Relaxed structures: P63/mmc Mg(0001) on Pm-3m SrHg(111)

13 cells of Mg(0001) on 4 of SrHg(111), with [52-70] along [10-1]; the film is strained by −1.4% and −1.4% in the plane and +0.8% along its normal. The learned potential PET-MAD placed the film on the substrate, for up to three pairs of terminations. DFT then relaxed up to 6 Å on each side of the interface, with the rest of the substrate held and the rest of the film rigid, and the same atoms of each slab alone.

The interface (Hg24Mg65Sr24), relaxed in r2SCAN+rVV10:
113
Lattice="11.1684 0 0 -5.5842 9.6721 0 0 0 38.4" pbc="T T F"
Sr 0.005 -0.001 6.687
Sr 5.589 -0.001 6.687
Sr -2.787 4.835 6.687
Sr 2.797 4.835 6.687
Hg 0.003 3.221 7.855
Hg 5.587 3.221 7.855
Hg -2.789 8.057 7.855
Hg 2.795 8.057 7.855
Sr 2.797 1.611 9.033
Sr 8.381 1.611 9.033
Sr 0.005 6.447 9.033
Sr 5.589 6.447 9.033
Hg 0.002 0 10.093
Hg 5.586 0 10.093
Hg -2.79 4.836 10.093
Hg 2.794 4.836 10.093
Sr 0.003 3.223 11.284
Sr 5.587 3.223 11.284
Sr -2.789 8.059 11.284
Sr 2.795 8.059 11.284
Hg 2.792 1.612 12.412
Hg 8.376 1.612 12.412
Hg 0 6.448 12.412
Hg 5.584 6.448 12.412
Sr 0 0 13.552
Sr 5.584 0 13.552
Sr -2.792 4.836 13.552
Sr 2.792 4.836 13.552
Hg 0.021 3.224 14.647
Hg -2.771 8.045 14.62
Hg 2.811 8.039 14.64
Hg 5.587 3.218 14.657
Sr 2.805 1.616 15.74
Sr 8.381 1.602 15.723
Sr 0.016 6.427 15.732
Sr 5.576 6.451 15.738
Hg -2.567 4.79 17.002
Hg 5.525 0.242 17.081
Hg 2.791 4.823 17.08
Hg 5.38 9.493 17.097
Sr -2.802 8.061 18.032
Sr 0.159 2.936 18.148
Sr 2.442 8.04 18.149
Sr 5.767 3.503 18.159
Hg 8.396 1.566 18.928
Hg 3.32 1.53 18.992
Hg -0.32 6.035 18.992
Hg 5.395 6.896 18.996
Mg 2.792 4.802 20.119
Mg 7.07 0.357 21.208
Mg 10.095 1.066 21.203
Mg 7.969 3.317 21.213
Mg -2.361 6.292 21.186
Mg -4.517 8.526 21.204
Mg -1.506 9.278 21.194
Mg 1.864 1.872 21.337
Mg 4.859 2.576 21.377
Mg -0.184 4.128 21.38
Mg 5.786 5.473 21.352
Mg 0.711 7.077 21.353
Mg 3.685 7.719 21.379
Mg -2.811 8.015 23.828
Mg 0.61 0.563 23.855
Mg 3.611 1.31 23.902
Mg 6.644 2.076 23.867
Mg -1.518 2.799 23.864
Mg 1.501 3.565 23.886
Mg 4.466 4.306 23.88
Mg 7.522 5.033 23.864
Mg -0.665 5.807 23.906
Mg 2.354 6.506 23.882
Mg 5.37 7.266 23.911
Mg 0.189 8.787 23.856
Mg 3.196 9.505 23.862
Mg 7.068 0.334 26.478
Mg 10.075 1.078 26.478
Mg 1.913 1.822 26.478
Mg 4.92 2.566 26.478
Mg 7.927 3.31 26.478
Mg -0.235 4.054 26.478
Mg 2.772 4.798 26.478
Mg 5.779 5.542 26.478
Mg -2.382 6.286 26.478
Mg 0.625 7.03 26.478
Mg 3.631 7.774 26.478
Mg -4.53 8.518 26.478
Mg -1.523 9.262 26.478
Mg 0.626 0.581 29.09
Mg 3.633 1.325 29.09
Mg 6.64 2.069 29.09
Mg -1.521 2.813 29.09
Mg 1.486 3.557 29.09
Mg 4.492 4.301 29.09
Mg 7.499 5.045 29.09
Mg -0.662 5.789 29.09
Mg 2.345 6.533 29.09
Mg 5.352 7.277 29.09
Mg -2.81 8.021 29.09
Mg 0.197 8.765 29.09
Mg 3.204 9.509 29.09
Mg 7.068 0.333 31.724
Mg 10.075 1.077 31.724
Mg 1.914 1.821 31.724
Mg 4.92 2.565 31.724
Mg 7.927 3.309 31.724
Mg -0.234 4.053 31.724
Mg 2.773 4.797 31.724
Mg 5.78 5.541 31.724
Mg -2.382 6.285 31.724
Mg 0.625 7.029 31.724
Mg 3.632 7.773 31.724
Mg -4.53 8.517 31.724
Mg -1.523 9.261 31.724

The strained slab of P63/mmc Mg(0001) alone (Mg65), relaxed in r2SCAN+rVV10:
65
Lattice="11.1684 0 0 -5.5842 9.6721 0 0 0 24" pbc="T T F"
Mg 7.065 0.325 6.76
Mg 10.072 1.07 6.765
Mg 1.909 1.813 6.762
Mg 4.917 2.559 6.759
Mg 7.921 3.303 6.758
Mg -0.239 4.046 6.759
Mg 2.769 4.789 6.758
Mg 5.777 5.534 6.759
Mg -2.387 6.278 6.762
Mg 0.622 7.022 6.755
Mg 3.628 7.766 6.761
Mg -4.534 8.512 6.76
Mg -1.526 9.254 6.762
Mg 0.628 0.576 9.396
Mg 3.634 1.319 9.395
Mg 6.639 2.061 9.392
Mg -1.523 2.808 9.393
Mg 1.485 3.551 9.392
Mg 4.493 4.295 9.392
Mg 7.498 5.038 9.393
Mg -0.663 5.782 9.393
Mg 2.345 6.526 9.392
Mg 5.353 7.273 9.393
Mg -2.81 8.015 9.394
Mg 0.198 8.756 9.392
Mg 3.204 9.503 9.396
Mg 7.068 0.327 11.998
Mg 10.075 1.071 11.998
Mg 1.913 1.815 11.998
Mg 4.92 2.559 11.998
Mg 7.927 3.303 11.998
Mg -0.235 4.047 11.998
Mg 2.772 4.791 11.998
Mg 5.779 5.535 11.998
Mg -2.382 6.279 11.998
Mg 0.625 7.023 11.998
Mg 3.631 7.767 11.998
Mg -4.53 8.511 11.998
Mg -1.523 9.255 11.998
Mg 0.627 0.574 14.611
Mg 3.633 1.318 14.611
Mg 6.64 2.062 14.611
Mg -1.521 2.806 14.611
Mg 1.486 3.55 14.611
Mg 4.492 4.294 14.611
Mg 7.499 5.038 14.611
Mg -0.662 5.782 14.611
Mg 2.345 6.526 14.611
Mg 5.352 7.27 14.611
Mg -2.81 8.014 14.611
Mg 0.197 8.758 14.611
Mg 3.204 9.502 14.611
Mg 7.068 0.327 17.245
Mg 10.075 1.071 17.245
Mg 1.914 1.815 17.245
Mg 4.921 2.559 17.245
Mg 7.927 3.303 17.245
Mg -0.234 4.047 17.245
Mg 2.773 4.791 17.245
Mg 5.78 5.535 17.245
Mg -2.382 6.279 17.245
Mg 0.625 7.023 17.245
Mg 3.632 7.767 17.245
Mg -4.53 8.511 17.245
Mg -1.523 9.255 17.245

The interface (Hg24Mg65Sr24), relaxed in r2SCAN+rVV10:
113
Lattice="11.1684 0 0 -5.5842 9.6721 0 0 0 38.4" pbc="T T F"
Hg 0.003 3.227 6.615
Hg 5.587 3.227 6.615
Hg -2.789 8.063 6.615
Hg 2.795 8.063 6.615
Sr 2.797 1.614 7.485
Sr 8.381 1.614 7.485
Sr 0.005 6.45 7.485
Sr 5.589 6.45 7.485
Hg 0.002 0.001 8.626
Hg 5.586 0.001 8.626
Hg -2.791 4.837 8.626
Hg 2.794 4.837 8.626
Sr 0.002 3.225 9.858
Sr 5.586 3.225 9.858
Sr -2.79 8.061 9.858
Sr 2.794 8.061 9.858
Hg 2.791 1.616 10.903
Hg 8.375 1.616 10.903
Hg -0.001 6.452 10.903
Hg 5.583 6.452 10.903
Sr 0 0 12.073
Sr 5.584 0 12.073
Sr -2.792 4.836 12.073
Sr 2.792 4.836 12.073
Hg 0 3.224 13.213
Hg 5.584 3.224 13.213
Hg -2.792 8.06 13.213
Hg 2.792 8.06 13.213
Sr 2.788 1.61 14.326
Sr 8.39 1.585 14.365
Sr 5.535 6.446 14.372
Sr 0.007 6.492 14.366
Hg -2.792 4.836 15.302
Hg 11.128 0.057 15.382
Hg 2.85 4.834 15.382
Hg -0.047 9.615 15.393
Sr 5.68 3.058 16.527
Sr 0.079 3.409 16.521
Sr -3.014 8.06 16.52
Sr 2.767 8.067 16.781
Hg 2.783 1.612 17.682
Sr -2.798 4.848 18.526
Sr -0.199 0.456 18.621
Hg 7.906 1.602 18.621
Sr 3.263 4.754 18.628
Hg 0.247 6.084 18.585
Hg 5.772 6.845 18.602
Sr -0.333 9.301 18.63
Mg 2.747 1.61 20.81
Mg 5.768 2.445 20.787
Mg 0.53 3.813 20.77
Mg -3.624 8.262 20.79
Mg 4.457 7.555 21.144
Mg 7.917 0.115 21.162
Mg 1.463 6.839 21.157
Mg 6.534 5.357 21.349
Mg 8.792 3.018 21.355
Mg -1.483 6.139 21.36
Mg -0.183 0.838 21.742
Mg -0.698 9.128 21.749
Mg 3.544 4.541 21.751
Mg 2.761 8.074 23.834
Mg 7.038 3.611 23.889
Mg -1.099 4.34 23.886
Mg -3.257 6.599 23.884
Mg 6.256 0.663 24.007
Mg 9.198 1.373 24.033
Mg 1.1 2.208 23.956
Mg 4.094 2.763 23.961
Mg 1.838 5.139 24.011
Mg 4.91 5.846 24.026
Mg -0.249 7.324 24.037
Mg 5.758 8.742 24.008
Mg -2.51 9.571 23.962
Mg 7.913 0.129 26.576
Mg -0.249 0.873 26.576
Mg 2.758 1.617 26.576
Mg 5.765 2.361 26.576
Mg 8.772 3.105 26.576
Mg 0.61 3.849 26.576
Mg 3.617 4.593 26.576
Mg 6.624 5.337 26.576
Mg -1.538 6.081 26.576
Mg 1.469 6.825 26.576
Mg 4.476 7.569 26.576
Mg -3.686 8.313 26.576
Mg -0.679 9.057 26.576
Mg 6.195 0.623 29.189
Mg 9.201 1.367 29.189
Mg 1.04 2.111 29.189
Mg 4.047 2.855 29.189
Mg 7.054 3.599 29.189
Mg -1.108 4.343 29.189
Mg 1.899 5.087 29.189
Mg 4.906 5.831 29.189
Mg -3.256 6.575 29.189
Mg -0.249 7.319 29.189
Mg 2.758 8.063 29.189
Mg 5.765 8.807 29.189
Mg -2.397 9.551 29.189
Mg 7.912 0.128 31.823
Mg -0.249 0.872 31.823
Mg 2.758 1.616 31.823
Mg 5.765 2.36 31.823
Mg 8.772 3.104 31.823
Mg 0.61 3.848 31.823
Mg 3.617 4.592 31.823
Mg 6.624 5.336 31.823
Mg -1.538 6.08 31.823
Mg 1.469 6.824 31.823
Mg 4.476 7.568 31.823
Mg -3.686 8.312 31.823
Mg -0.679 9.056 31.823
